Relaxed structures from a DFT study of dicobalt hexacarbonyl tert-butylacetylene adsorbed on bare α-quartz SiO2(0001), closed by siloxane bridges

They can include metastable forms and reference structures, such as a clean host or a free molecule. Learned potentials proposed many of the starting structures, and made any amorphous part.

A slab (C12Co2H24O83Si35), relaxed in r2SCAN+rVV10 with the first 56 atoms held:
156
Lattice="12.8783 0 0 -6.4392 11.153 0 0 0 32" pbc="T T F"
O 4.898 0.035 5
H 0.004 0.703 5.009
O 0.299 1.628 5
H 8.283 2.296 5.009
O 8.578 3.221 5
H 3.683 3.89 5.009
O 3.978 4.815 5
H -0.916 5.483 5.009
O -0.621 6.408 5
H 7.363 7.076 5.009
O 7.658 8.001 5
H 2.764 8.669 5.009
O 3.058 9.595 5
H -1.836 10.263 5.009
H 6.634 0.006 5.192
H 2.035 1.599 5.192
H 10.314 3.192 5.192
H 5.714 4.786 5.192
H 1.115 6.379 5.192
H -3.485 7.972 5.192
H 4.794 9.565 5.192
O 7.541 0.274 5.441
O 2.942 1.867 5.441
O -1.658 3.46 5.441
O 6.621 5.053 5.441
O 2.022 6.647 5.441
O -2.578 8.24 5.441
O 5.701 9.833 5.441
Si 4.106 0.968 6.098
Si -0.493 2.562 6.098
Si 7.786 4.155 6.098
Si 3.187 5.748 6.098
Si -1.413 7.341 6.098
Si 6.866 8.935 6.098
Si 2.267 10.528 6.098
O 9.677 0.513 6.697
O 5.077 2.107 6.697
O 0.478 3.7 6.697
O 8.757 5.293 6.697
O 4.157 6.887 6.697
O -0.442 8.48 6.697
O -5.042 10.073 6.697
O -0.869 1.538 7.291
O 7.41 3.131 7.291
O 2.81 4.724 7.291
O -1.789 6.317 7.291
O 6.49 7.911 7.291
O 1.891 9.504 7.291
O -2.709 11.097 7.291
Si 10.744 0.739 7.89
Si 6.144 2.333 7.89
Si 1.545 3.926 7.89
Si -3.054 5.519 7.89
Si 5.224 7.113 7.89
Si 0.625 8.706 7.89
Si -3.974 10.299 7.89
O 6.546 0.88 8.454
O 1.941 2.472 8.457
O 10.231 4.069 8.457
O 5.623 5.659 8.453
O 1.025 7.256 8.463
O -3.572 8.848 8.458
O 4.702 10.441 8.463
O 10.154 1.576 9.133
O 5.554 3.166 9.135
O 0.959 4.763 9.135
O -3.648 6.354 9.132
O 4.637 7.948 9.136
O 0.026 9.54 9.13
O -4.567 11.133 9.133
Si 1.858 1.48 9.718
Si 10.146 3.076 9.717
Si 5.541 4.668 9.715
Si 0.944 6.262 9.725
Si -3.657 7.854 9.719
Si 4.623 9.447 9.724
Si 0.019 11.039 9.712
O 7.706 0.231 10.681
O 0.548 1.582 10.671
O 3.106 1.835 10.683
O 8.829 3.186 10.662
O -1.493 3.426 10.695
O 4.23 4.776 10.665
O 6.784 5.023 10.685
O -0.368 6.362 10.675
O 2.185 6.621 10.697
O 7.908 7.964 10.668
O -2.414 8.202 10.691
O 3.312 9.547 10.678
O 5.865 9.804 10.695
O -1.292 11.15 10.663
Si 7.835 0.31 12.293
Si 0.508 1.431 12.296
Si 3.233 1.91 12.297
Si 8.789 3.028 12.284
Si -1.366 3.502 12.311
Si 4.186 4.621 12.29
Si 6.913 5.102 12.299
Si -0.413 6.21 12.302
Si 2.31 6.688 12.315
Si 7.87 7.808 12.293
Si -2.286 8.28 12.307
Si 3.271 9.392 12.303
Si 5.993 9.876 12.311
Si -1.334 10.986 12.286
O 8.859 1.474 12.693
O 4.269 3.066 12.698
O -0.336 4.658 12.714
O 7.947 6.254 12.697
O 3.344 7.842 12.719
O -1.248 9.436 12.695
O -5.854 11.033 12.714
O 7.439 3.68 12.846
O 2.835 5.265 12.849
O 3.765 0.497 12.852
O 6.38 0.592 12.924
O -0.839 2.084 12.859
O 1.781 2.189 12.929
O 10.055 3.779 12.938
O 5.46 5.373 12.935
O -1.761 6.864 12.86
O 0.857 6.969 12.943
O 6.521 8.458 12.858
O -3.74 8.568 12.933
O 1.924 10.054 12.86
O 4.54 10.153 12.944
H 5.959 2.478 14.411
H 8.865 1.893 15.26
C 5.904 2.498 15.485
H 0.929 10.939 15.536
O -2.208 10.362 15.685
O 8.157 5.44 15.767
O 3.848 5.793 15.795
O 2.053 3.05 15.899
C 4.375 0.256 16.124
C 3.043 2.585 16.231
C 7.278 4.839 16.186
C 4.639 5.065 16.184
C 8.98 1.914 16.345
H 9.865 1.328 16.604
C 6.537 2.093 16.596
C 1.137 11.012 16.605
H 9.155 2.945 16.657
Co 4.588 1.871 16.764
Co 5.896 3.946 16.776
H 2.054 10.459 16.816
C 7.745 1.323 17.043
H 0.32 10.535 17.148
C 4.407 1.593 18.516
C 5.996 4.203 18.539
C 7.937 1.385 18.556
H 8.8 0.783 18.848
H 8.113 2.41 18.886
H 7.062 1 19.082
O 4.295 1.409 19.638
O 6.056 4.359 19.668

A slab (C12Co2H24O83Si35), relaxed in r2SCAN+rVV10 with the first 56 atoms held:
156
Lattice="12.8783 0 0 -6.4392 11.153 0 0 0 32" pbc="T T F"
O 4.898 0.035 5
H 0.004 0.703 5.009
O 0.299 1.628 5
H 8.283 2.296 5.009
O 8.578 3.221 5
H 3.683 3.89 5.009
O 3.978 4.815 5
H -0.916 5.483 5.009
O -0.621 6.408 5
H 7.363 7.076 5.009
O 7.658 8.001 5
H 2.764 8.669 5.009
O 3.058 9.595 5
H -1.836 10.263 5.009
H 6.634 0.006 5.192
H 2.035 1.599 5.192
H 10.314 3.192 5.192
H 5.714 4.786 5.192
H 1.115 6.379 5.192
H -3.485 7.972 5.192
H 4.794 9.565 5.192
O 7.541 0.274 5.441
O 2.942 1.867 5.441
O -1.658 3.46 5.441
O 6.621 5.053 5.441
O 2.022 6.647 5.441
O -2.578 8.24 5.441
O 5.701 9.833 5.441
Si 4.106 0.968 6.098
Si -0.493 2.562 6.098
Si 7.786 4.155 6.098
Si 3.187 5.748 6.098
Si -1.413 7.341 6.098
Si 6.866 8.935 6.098
Si 2.267 10.528 6.098
O 9.677 0.513 6.697
O 5.077 2.107 6.697
O 0.478 3.7 6.697
O 8.757 5.293 6.697
O 4.157 6.887 6.697
O -0.442 8.48 6.697
O -5.042 10.073 6.697
O -0.869 1.538 7.291
O 7.41 3.131 7.291
O 2.81 4.724 7.291
O -1.789 6.317 7.291
O 6.49 7.911 7.291
O 1.891 9.504 7.291
O -2.709 11.097 7.291
Si 10.744 0.739 7.89
Si 6.144 2.333 7.89
Si 1.545 3.926 7.89
Si -3.054 5.519 7.89
Si 5.224 7.113 7.89
Si 0.625 8.706 7.89
Si -3.974 10.299 7.89
O 6.55 0.88 8.449
O 1.942 2.474 8.461
O 10.229 4.069 8.459
O 5.62 5.66 8.46
O 1.027 7.255 8.457
O -3.581 8.844 8.453
O 4.707 10.441 8.459
O 10.154 1.576 9.133
O 5.556 3.167 9.136
O 0.952 4.761 9.132
O -3.654 6.351 9.13
O 4.635 7.949 9.134
O 0.032 9.54 9.133
O -4.559 11.135 9.136
Si 1.862 1.482 9.724
Si 10.143 3.076 9.721
Si 5.541 4.667 9.723
Si 0.942 6.26 9.716
Si -3.667 7.851 9.713
Si 4.625 9.449 9.721
Si 0.023 11.043 9.711
O 5.147 0.009 10.654
O 7.706 0.238 10.683
O 0.549 1.582 10.675
O 3.102 1.846 10.696
O 8.829 3.184 10.667
O -1.493 3.428 10.694
O 4.23 4.769 10.675
O 6.784 5.025 10.693
O -0.369 6.366 10.667
O 2.188 6.612 10.687
O 7.903 7.957 10.667
O -2.417 8.202 10.676
O 3.31 9.553 10.668
O 5.865 9.802 10.696
Si 7.832 0.32 12.297
Si 0.506 1.432 12.301
Si 3.228 1.912 12.313
Si 8.787 3.028 12.293
Si -1.369 3.503 12.311
Si 4.189 4.615 12.301
Si 6.912 5.097 12.309
Si -0.414 6.209 12.291
Si 2.316 6.686 12.3
Si 7.865 7.805 12.293
Si -2.288 8.285 12.289
Si 3.269 9.401 12.292
Si 5.992 9.878 12.312
Si -1.336 11.001 12.277
O 8.864 1.474 12.697
O 4.264 3.065 12.717
O -0.336 4.661 12.711
O 7.944 6.254 12.71
O 3.34 7.848 12.707
O -1.252 9.444 12.674
O -5.856 11.033 12.715
O 3.754 0.488 12.844
O 1.916 10.053 12.85
O 6.376 0.596 12.926
O -0.842 2.087 12.86
O 1.775 2.193 12.942
O 7.438 3.679 12.855
O 10.054 3.787 12.936
O 2.842 5.274 12.86
O 5.458 5.377 12.941
O -1.754 6.877 12.851
O 0.86 6.969 12.931
O 6.52 8.459 12.859
O -3.738 8.564 12.924
O 4.536 10.155 12.94
H 0.281 8.911 14.406
H 3.072 8.165 15.4
C 0.172 8.972 15.475
H 1.406 6.179 15.558
O 9.126 0.522 15.737
O 4.855 1.322 15.722
O -3.617 9.932 15.708
O -1.879 5.855 15.78
C 5.574 0.525 16.116
C -2.695 9.376 16.089
C 8.181 0.027 16.151
C -1.624 6.907 16.15
C 3.138 8.147 16.49
C 1.553 6.217 16.639
C 0.714 8.532 16.619
Co -1.254 8.523 16.712
Co 0.267 10.447 16.735
H 3.954 7.477 16.771
H 3.389 9.15 16.839
H 2.404 5.582 16.893
H 0.667 5.806 17.124
C 1.824 7.654 17.115
C -1.53 8.346 18.464
C 0.366 10.732 18.494
C 1.939 7.675 18.637
H 2.732 7 18.962
H 2.177 8.677 18.999
H 1.008 7.352 19.106
O -1.698 8.232 19.588
O 0.429 10.912 19.62

A slab (C12Co2H24O83Si35), relaxed in r2SCAN+rVV10 with the first 56 atoms held:
156
Lattice="12.8783 0 0 -6.4392 11.153 0 0 0 32" pbc="T T F"
O 4.898 0.035 5
H 0.004 0.703 5.009
O 0.299 1.628 5
H 8.283 2.296 5.009
O 8.578 3.221 5
H 3.683 3.89 5.009
O 3.978 4.815 5
H -0.916 5.483 5.009
O -0.621 6.408 5
H 7.363 7.076 5.009
O 7.658 8.001 5
H 2.764 8.669 5.009
O 3.058 9.595 5
H -1.836 10.263 5.009
H 6.634 0.006 5.192
H 2.035 1.599 5.192
H 10.314 3.192 5.192
H 5.714 4.786 5.192
H 1.115 6.379 5.192
H -3.485 7.972 5.192
H 4.794 9.565 5.192
O 7.541 0.274 5.441
O 2.942 1.867 5.441
O -1.658 3.46 5.441
O 6.621 5.053 5.441
O 2.022 6.647 5.441
O -2.578 8.24 5.441
O 5.701 9.833 5.441
Si 4.106 0.968 6.098
Si -0.493 2.562 6.098
Si 7.786 4.155 6.098
Si 3.187 5.748 6.098
Si -1.413 7.341 6.098
Si 6.866 8.935 6.098
Si 2.267 10.528 6.098
O 9.677 0.513 6.697
O 5.077 2.107 6.697
O 0.478 3.7 6.697
O 8.757 5.293 6.697
O 4.157 6.887 6.697
O -0.442 8.48 6.697
O -5.042 10.073 6.697
O -0.869 1.538 7.291
O 7.41 3.131 7.291
O 2.81 4.724 7.291
O -1.789 6.317 7.291
O 6.49 7.911 7.291
O 1.891 9.504 7.291
O -2.709 11.097 7.291
Si 10.744 0.739 7.89
Si 6.144 2.333 7.89
Si 1.545 3.926 7.89
Si -3.054 5.519 7.89
Si 5.224 7.113 7.89
Si 0.625 8.706 7.89
Si -3.974 10.299 7.89
O 5.625 5.658 8.449
O 6.545 0.881 8.455
O 1.94 2.471 8.454
O 10.227 4.068 8.457
O 1.024 7.255 8.461
O -3.571 8.848 8.458
O 4.703 10.439 8.459
O 10.156 1.575 9.134
O 5.552 3.166 9.134
O 0.959 4.762 9.136
O -3.645 6.355 9.133
O 4.637 7.947 9.136
O 0.033 9.541 9.132
O -4.57 11.132 9.132
Si 1.855 1.479 9.714
Si 10.145 3.075 9.719
Si 5.541 4.669 9.712
Si 0.943 6.262 9.724
Si -3.656 7.855 9.72
Si 4.622 9.447 9.722
Si 0.022 11.041 9.715
O 7.705 0.241 10.685
O 0.547 1.584 10.669
O 3.103 1.832 10.68
O 8.83 3.179 10.664
O -1.491 3.429 10.692
O 4.228 4.781 10.659
O 6.785 5.024 10.68
O -0.369 6.364 10.673
O 2.184 6.619 10.696
O 7.909 7.965 10.667
O -2.413 8.208 10.692
O 3.31 9.551 10.673
O 5.865 9.805 10.693
O -1.291 11.147 10.664
Si 7.834 0.318 12.3
Si 0.504 1.433 12.294
Si 3.229 1.911 12.292
Si 8.791 3.028 12.289
Si -1.367 3.507 12.309
Si 4.184 4.627 12.283
Si 6.914 5.101 12.294
Si -0.413 6.212 12.3
Si 2.31 6.694 12.313
Si 7.867 7.81 12.293
Si -2.287 8.283 12.308
Si 3.268 9.399 12.299
Si 5.991 9.879 12.309
Si -1.332 10.99 12.287
O 8.861 1.477 12.706
O 4.261 3.071 12.689
O -0.333 4.66 12.711
O 7.943 6.256 12.698
O 3.344 7.848 12.714
O -1.256 9.443 12.707
O -5.855 11.035 12.711
O 7.438 3.681 12.843
O 3.765 0.501 12.852
O 6.377 0.604 12.924
O -0.841 2.089 12.857
O 1.779 2.192 12.93
O 10.055 3.792 12.928
O 2.839 5.273 12.854
O 5.46 5.373 12.927
O -1.761 6.867 12.858
O 0.856 6.972 12.941
O 6.52 8.462 12.857
O -3.741 8.568 12.935
O 1.92 10.057 12.856
O 4.537 10.159 12.939
H 5.857 2.582 14.404
H 2.909 2.977 15.396
H 3.72 0.493 15.495
C 5.917 2.629 15.476
O 8.718 5.29 15.618
O 9.773 2.188 15.736
O 4.411 6.062 15.831
O 0.305 10.18 15.779
C 8.718 2.011 16.14
C 7.778 4.81 16.058
C 6.863 0.092 16.179
C 5.147 5.263 16.19
C 2.822 2.925 16.483
C 3.617 0.553 16.581
C 5.227 2.417 16.605
H 1.821 2.561 16.727
Co 6.303 4.062 16.726
H 2.602 0.251 16.846
Co 7.069 1.731 16.755
H 2.922 3.933 16.886
H -2.129 10.999 17.037
C 3.875 1.982 17.086
C 7.232 1.478 18.514
C 6.333 4.377 18.48
C 3.774 2.01 18.61
H 2.779 1.689 18.924
H 3.942 3.017 18.995
H 4.505 1.341 19.065
O 7.334 1.314 19.639
O 6.354 4.572 19.606

A slab (C12Co2H24O83Si35), relaxed in r2SCAN+rVV10 with the first 56 atoms held:
156
Lattice="12.8783 0 0 -6.4392 11.153 0 0 0 32" pbc="T T F"
O 4.898 0.035 5
H 0.004 0.703 5.009
O 0.299 1.628 5
H 8.283 2.296 5.009
O 8.578 3.221 5
H 3.683 3.89 5.009
O 3.978 4.815 5
H -0.916 5.483 5.009
O -0.621 6.408 5
H 7.363 7.076 5.009
O 7.658 8.001 5
H 2.764 8.669 5.009
O 3.058 9.595 5
H -1.836 10.263 5.009
H 6.634 0.006 5.192
H 2.035 1.599 5.192
H 10.314 3.192 5.192
H 5.714 4.786 5.192
H 1.115 6.379 5.192
H -3.485 7.972 5.192
H 4.794 9.565 5.192
O 7.541 0.274 5.441
O 2.942 1.867 5.441
O -1.658 3.46 5.441
O 6.621 5.053 5.441
O 2.022 6.647 5.441
O -2.578 8.24 5.441
O 5.701 9.833 5.441
Si 4.106 0.968 6.098
Si -0.493 2.562 6.098
Si 7.786 4.155 6.098
Si 3.187 5.748 6.098
Si -1.413 7.341 6.098
Si 6.866 8.935 6.098
Si 2.267 10.528 6.098
O 9.677 0.513 6.697
O 5.077 2.107 6.697
O 0.478 3.7 6.697
O 8.757 5.293 6.697
O 4.157 6.887 6.697
O -0.442 8.48 6.697
O -5.042 10.073 6.697
O -0.869 1.538 7.291
O 7.41 3.131 7.291
O 2.81 4.724 7.291
O -1.789 6.317 7.291
O 6.49 7.911 7.291
O 1.891 9.504 7.291
O -2.709 11.097 7.291
Si 10.744 0.739 7.89
Si 6.144 2.333 7.89
Si 1.545 3.926 7.89
Si -3.054 5.519 7.89
Si 5.224 7.113 7.89
Si 0.625 8.706 7.89
Si -3.974 10.299 7.89
O 1.944 2.471 8.45
O 6.548 0.881 8.455
O 10.222 4.066 8.458
O 5.625 5.662 8.461
O 1.023 7.253 8.459
O -3.574 8.845 8.454
O 4.702 10.439 8.457
O 10.155 1.575 9.135
O 5.555 3.169 9.134
O 0.958 4.76 9.136
O -3.645 6.353 9.134
O 4.63 7.947 9.132
O 0.035 9.541 9.133
O -4.563 11.132 9.136
Si 1.862 1.482 9.713
Si 10.14 3.075 9.721
Si 5.542 4.669 9.723
Si 0.944 6.261 9.722
Si -3.656 7.854 9.715
Si 4.616 9.446 9.718
Si 0.025 11.042 9.716
O 7.706 0.24 10.69
O 0.547 1.587 10.659
O 3.104 1.843 10.682
O 8.828 3.178 10.671
O -1.496 3.435 10.69
O 4.231 4.775 10.674
O 6.785 5.024 10.694
O -0.369 6.362 10.672
O 2.186 6.619 10.692
O 7.908 7.958 10.664
O -2.414 8.21 10.685
O 3.308 9.552 10.672
O 5.863 9.799 10.686
O -1.291 11.149 10.66
Si 7.831 0.317 12.306
Si 0.503 1.436 12.282
Si 3.232 1.918 12.297
Si 8.785 3.025 12.297
Si -1.37 3.507 12.306
Si 4.187 4.621 12.301
Si 6.91 5.096 12.31
Si -0.411 6.211 12.298
Si 2.311 6.691 12.309
Si 7.866 7.802 12.287
Si -2.283 8.281 12.3
Si 3.265 9.398 12.298
Si 5.988 9.878 12.299
Si -1.332 10.995 12.284
O 8.863 1.473 12.709
O 4.266 3.067 12.704
O -0.336 4.659 12.714
O 7.942 6.255 12.712
O 3.344 7.847 12.712
O -1.26 9.444 12.702
O -5.856 11.036 12.698
O 3.756 0.496 12.84
O -0.842 2.087 12.847
O -1.764 6.864 12.849
O 6.375 0.596 12.929
O 1.775 2.188 12.926
O 7.438 3.68 12.858
O 10.055 3.785 12.937
O 2.837 5.274 12.856
O 5.457 5.381 12.94
O 0.857 6.973 12.936
O 6.525 8.466 12.854
O -3.74 8.563 12.929
O 1.919 10.054 12.858
O 4.539 10.155 12.937
H -4.19 10.498 14.41
H 6.273 8.803 15.438
H -4.333 7.535 15.513
C -4.135 10.576 15.482
O 5.489 1.662 15.72
O 2.713 3.288 15.7
O -1.134 8.409 15.69
O 11.837 1.02 15.832
C 4.832 0.812 16.11
C 2.311 2.301 16.112
C -1.734 9.288 16.111
C 0.033 0.906 16.209
C 6.251 8.746 16.528
C 8.419 7.5 16.597
C -4.487 9.96 16.619
Co -2.644 10.649 16.723
Co 1.689 0.755 16.751
H 7.854 6.601 16.849
H 5.736 7.825 16.81
H 5.672 9.586 16.911
H -3.473 7.42 17.056
C 7.672 8.74 17.112
C 1.519 0.988 18.512
C -2.315 10.552 18.473
C 7.596 8.696 18.636
H 7.08 7.789 18.958
H 7.046 9.554 19.026
H -4.286 8.695 19.081
O 1.417 1.131 19.64
O -2.105 10.487 19.594
